Relaxed structures from a DFT study of these cases:
- Cl in place of one Si atom in the top plane of the Co/Si-terminated CoSi2(110) surface
- Cl in place of one Si atom 1.9 Å below the Co/Si-terminated CoSi2(110) surface
- Cl in place of one Si atom 3.8 Å below the Co/Si-terminated CoSi2(110) surface

They can include metastable forms, forms that only their symmetry keeps from distorting, and reference structures, such as a clean host or a free molecule. Many lattices were held, and may come from another functional. Learned potentials proposed many of the starting structures, and made any amorphous part.

A slab (1 Cl, 24 Co and 47 Si atoms), relaxed in rev-vdW-DF2 with the first 24 atoms held:
72
Lattice="9.2596 0 0 -3.0865 8.73 0 0 0 23" pbc="T T F"
Si 0.772 1.091 5.5
Co 3.086 1.091 5.5
Si 5.401 1.091 5.5
Co 0 3.274 5.5
Si 2.315 3.274 5.5
Si 6.945 3.274 5.5
Si -0.772 5.456 5.5
Si 3.858 5.456 5.5
Co 6.173 5.456 5.5
Si 0.772 7.639 5.5
Co 3.086 7.639 5.5
Si 5.402 7.639 5.5
Co 0 0 7.39
Si 2.315 0 7.39
Si 6.945 0 7.39
Si -0.772 2.183 7.39
Si 3.858 2.183 7.39
Co 6.173 2.183 7.39
Si 0.772 4.365 7.39
Co 3.087 4.365 7.39
Si 5.401 4.365 7.39
Si -2.315 6.548 7.39
Co 0 6.548 7.39
Si 2.315 6.548 7.39
Si 0.774 1.091 9.283
Co 3.091 1.087 9.289
Si 5.401 1.093 9.282
Co -0.001 3.272 9.296
Si 2.316 3.27 9.284
Si 6.944 3.276 9.283
Si 3.85 5.446 9.291
Si -0.775 5.456 9.284
Co 6.167 5.459 9.289
Si 0.764 7.627 9.291
Co 3.087 7.639 9.274
Si 5.403 7.638 9.282
Si 6.966 0.03 11.139
Si 2.298 6.523 11.135
Si 3.845 2.175 11.199
Co 6.166 2.194 11.172
Si 8.478 2.167 11.176
Co 3.074 4.348 11.185
Si 0.767 4.358 11.192
Si 5.386 4.364 11.171
Co -0.012 6.53 11.185
Si 6.942 6.532 11.199
Co -3.073 8.726 11.172
Si -0.767 8.714 11.171
Co 3.09 7.642 12.948
Co -0.033 3.226 13.034
Co 3.092 1.041 13.062
Si 0.777 1.056 13.104
Si 5.405 1.078 13.082
Si 2.277 3.26 13.107
Si 6.911 3.266 13.104
Si -0.77 5.415 13.107
Si 3.797 5.434 13.109
Co 6.124 5.444 13.064
Si 0.772 7.575 13.109
Si 5.388 7.638 13.083
Si 8.413 2.077 14.838
Si 3.813 2.196 14.912
Si 5.269 4.334 14.905
Si -2.284 6.512 14.908
Si 2.417 6.69 14.943
Si -0.754 8.598 14.907
Si 3.838 8.7 14.946
Co 6.11 2.173 14.95
Co 2.962 4.4 14.997
Co 0.075 6.443 14.997
Co 6.186 8.669 14.951
Cl 0.918 4.574 16.169

A slab (1 Cl, 24 Co and 47 Si atoms), relaxed in rev-vdW-DF2 with the first 24 atoms held:
72
Lattice="9.2596 0 0 -3.0865 8.73 0 0 0 23" pbc="T T F"
Si 0.772 1.091 5.5
Co 3.086 1.091 5.5
Si 5.401 1.091 5.5
Co 0 3.274 5.5
Si 2.315 3.274 5.5
Si 6.945 3.274 5.5
Si -0.772 5.456 5.5
Si 3.858 5.456 5.5
Co 6.173 5.456 5.5
Si 0.772 7.639 5.5
Co 3.086 7.639 5.5
Si 5.402 7.639 5.5
Co 0 0 7.39
Si 2.315 0 7.39
Si 6.945 0 7.39
Si -0.772 2.183 7.39
Si 3.858 2.183 7.39
Co 6.173 2.183 7.39
Si 0.772 4.365 7.39
Co 3.087 4.365 7.39
Si 5.401 4.365 7.39
Si -2.315 6.548 7.39
Co 0 6.548 7.39
Si 2.315 6.548 7.39
Si 0.775 1.094 9.277
Co 3.093 1.086 9.277
Si 5.405 1.097 9.288
Co 0 3.269 9.295
Si 2.316 3.267 9.279
Si 6.949 3.277 9.287
Si -0.777 5.449 9.278
Si 3.855 5.455 9.285
Co 6.168 5.459 9.301
Si 0.768 7.632 9.282
Co 3.083 7.641 9.278
Si 5.395 7.639 9.281
Si 2.298 6.534 11.147
Si -0.788 8.702 11.141
Si 6.941 0.015 11.164
Co 9.252 0.009 11.161
Si -0.757 2.207 11.22
Si 3.862 2.183 11.176
Co 6.184 2.202 11.186
Si 0.776 4.361 11.184
Co 3.091 4.357 11.166
Si 5.405 4.377 11.199
Co -0.018 6.528 11.165
Si 6.933 6.535 11.213
Co 3.079 1.034 12.998
Co 3.063 7.615 13.017
Si 5.361 7.662 13.045
Si 0.773 1.082 13.081
Si 5.389 1.075 13.076
Si 2.308 3.237 13.075
Co 0.021 3.309 13.105
Si 6.942 3.263 13.113
Si 3.824 5.432 13.073
Si -0.76 5.457 13.106
Co 6.154 5.46 13.139
Si 0.748 7.584 13.095
Si 8.42 2.117 14.837
Si 3.813 2.098 14.927
Co 6.122 2.135 14.947
Si 5.267 4.25 14.853
Co 3.04 4.326 14.909
Si 2.304 6.497 14.876
Si -2.332 6.607 14.928
Si -0.769 8.67 14.914
Si 3.855 8.699 14.913
Co 6.16 8.707 14.914
Co 0.039 6.504 14.977
Cl -1.32 5.679 16.682

A slab (1 Cl, 24 Co and 47 Si atoms), relaxed in rev-vdW-DF2 with the first 24 atoms held:
72
Lattice="9.2596 0 0 -3.0865 8.73 0 0 0 23" pbc="T T F"
Si 0.772 1.091 5.5
Co 3.086 1.091 5.5
Si 5.401 1.091 5.5
Co 0 3.274 5.5
Si 2.315 3.274 5.5
Si 6.945 3.274 5.5
Si -0.772 5.456 5.5
Si 3.858 5.456 5.5
Co 6.173 5.456 5.5
Si 0.772 7.639 5.5
Co 3.086 7.639 5.5
Si 5.402 7.639 5.5
Co 0 0 7.39
Si 2.315 0 7.39
Si 6.945 0 7.39
Si -0.772 2.183 7.39
Si 3.858 2.183 7.39
Co 6.173 2.183 7.39
Si 0.772 4.365 7.39
Co 3.087 4.365 7.39
Si 5.401 4.365 7.39
Si -2.315 6.548 7.39
Co 0 6.548 7.39
Si 2.315 6.548 7.39
Si 0.767 1.085 9.306
Co 3.09 1.081 9.261
Si 5.396 1.08 9.279
Co -0.011 3.273 9.261
Si 2.31 3.268 9.282
Si 6.916 3.268 9.296
Si -0.78 5.448 9.279
Si 3.852 5.448 9.299
Co 6.171 5.466 9.294
Si 0.776 7.61 9.296
Co 3.096 7.64 9.295
Si 5.409 7.65 9.32
Si 8.394 2.207 11.092
Si -0.718 8.65 11.092
Si 3.796 2.145 11.197
Co 6.098 2.162 11.192
Si 0.757 4.294 11.197
Co 3.073 4.346 11.188
Si 5.383 4.352 11.167
Co 0.006 6.47 11.192
Si 2.309 6.526 11.168
Si 6.939 6.521 11.206
Si 3.835 8.716 11.207
Co 6.165 8.718 11.209
Co 2.994 1.032 13.042
Co -0.025 3.167 13.042
Si 5.312 1.065 13.117
Si 6.906 3.183 13.147
Si 2.357 3.333 13.142
Si -0.767 5.364 13.117
Si 3.825 5.408 13.135
Co 6.168 5.381 13.055
Si 5.304 7.501 13.12
Si 0.699 7.572 13.147
Co 3.017 7.609 13.055
Cl 0.725 1.025 13.193
Co 6.13 8.67 14.939
Si 3.722 2.076 15.002
Co 6.057 2.151 15.001
Si 0.717 4.202 15.001
Co 3.07 4.34 15.043
Si 5.392 4.371 14.983
Co 0.008 6.428 15.001
Si 2.323 6.539 14.982
Si 6.918 6.499 14.966
Si 3.821 8.69 14.965
Si 8.343 2.279 15.193
Si -0.632 8.626 15.193

A slab (1 Cl, 24 Co and 47 Si atoms), relaxed in rev-vdW-DF2 with the first 24 atoms held:
72
Lattice="9.2596 0 0 -3.0865 8.73 0 0 0 23" pbc="T T F"
Si 0.772 1.091 5.5
Co 3.086 1.091 5.5
Si 5.401 1.091 5.5
Co 0 3.274 5.5
Si 2.315 3.274 5.5
Si 6.945 3.274 5.5
Si -0.772 5.456 5.5
Si 3.858 5.456 5.5
Co 6.173 5.456 5.5
Si 0.772 7.639 5.5
Co 3.086 7.639 5.5
Si 5.402 7.639 5.5
Co 0 0 7.39
Si 2.315 0 7.39
Si 6.945 0 7.39
Si -0.772 2.183 7.39
Si 3.858 2.183 7.39
Co 6.173 2.183 7.39
Si 0.772 4.365 7.39
Co 3.087 4.365 7.39
Si 5.401 4.365 7.39
Si -2.315 6.548 7.39
Co 0 6.548 7.39
Si 2.315 6.548 7.39
Si -0.718 5.397 9.215
Si 5.328 7.67 9.215
Si 0.77 1.039 9.32
Co 3.093 1.101 9.281
Si 5.4 1.09 9.289
Co 0 3.221 9.293
Si 6.931 3.243 9.313
Si 2.314 3.272 9.289
Si 3.834 5.433 9.313
Co 6.154 5.43 9.273
Si 0.723 7.62 9.32
Co 3.037 7.621 9.294
Si 2.364 0.069 11.202
Co 6.174 2.128 11.209
Si 8.493 2.118 11.199
Si 3.837 2.152 11.215
Si 5.308 4.232 11.204
Si 0.729 4.34 11.191
Co 3.035 4.347 11.209
Co -0.03 6.527 11.226
Si 2.252 6.53 11.199
Cl 6.885 6.463 11.204
Si 3.849 8.681 11.191
Co 6.164 8.694 11.226
Co 3.084 1.088 13.116
Co -0.011 3.227 13.051
Si 6.935 3.226 13.141
Si 3.817 5.431 13.141
Co 6.135 5.402 13.076
Co 3.046 7.613 13.051
Si 0.753 1.039 13.168
Si 5.411 1.076 13.157
Si 2.298 3.278 13.157
Si 0.729 7.604 13.168
Si -0.702 5.402 13.264
Si 5.328 7.685 13.264
Si -0.747 2.217 15.019
Si 3.866 2.193 14.967
Co 6.176 2.173 15.025
Si 0.745 4.279 15.033
Co 3.077 4.365 15.026
Si 5.403 4.367 14.953
Si 6.936 6.534 14.954
Si 2.34 6.581 15.019
Si -0.776 8.724 15.007
Si 3.787 8.676 15.032
Co 9.247 0.01 15.073
Co 0.015 6.538 15.074
